Relaxed point defects in Zn5Pd3Be16 (P-43m)

Each is one defect in a periodic cell, named by the atoms that it adds and removes. Nearby atoms may have rearranged, and its site needn't be the most stable one. Unless it was free, the lattice is the bulk crystal's, which may come from another functional.

One interstitial H atom (Be16HPd3Zn5), relaxed in r2SCAN with the lattice free:
25
Lattice="6.2064 0.0195 0.0195 0.0195 6.2064 0.0195 0.0195 0.0195 6.2064" pbc="T T T"
Zn 0.136 0.134 0.136
Be 3.866 0.794 0.796
Be 5.416 2.363 0.817
Be 0.796 3.864 0.796
Be 2.365 5.414 0.817
Zn 1.613 1.611 1.613
Zn 4.646 4.644 1.578
Be 3.872 2.322 2.324
Be 2.324 3.87 2.324
Be 5.416 0.815 2.365
Be 0.817 5.414 2.365
Pd 6.194 3.137 3.139
Pd 3.139 6.192 3.139
Be 5.396 5.394 3.811
Be 0.796 0.794 3.865
Be 2.324 2.322 3.872
Be 3.853 3.85 3.852
Zn 4.646 1.577 4.645
Zn 1.579 4.644 4.646
H 5.316 5.314 5.316
Be 2.365 0.815 5.416
Be 0.817 2.363 5.416
Be 5.396 3.809 5.395
Be 3.811 5.394 5.395
Pd 3.139 3.137 6.193
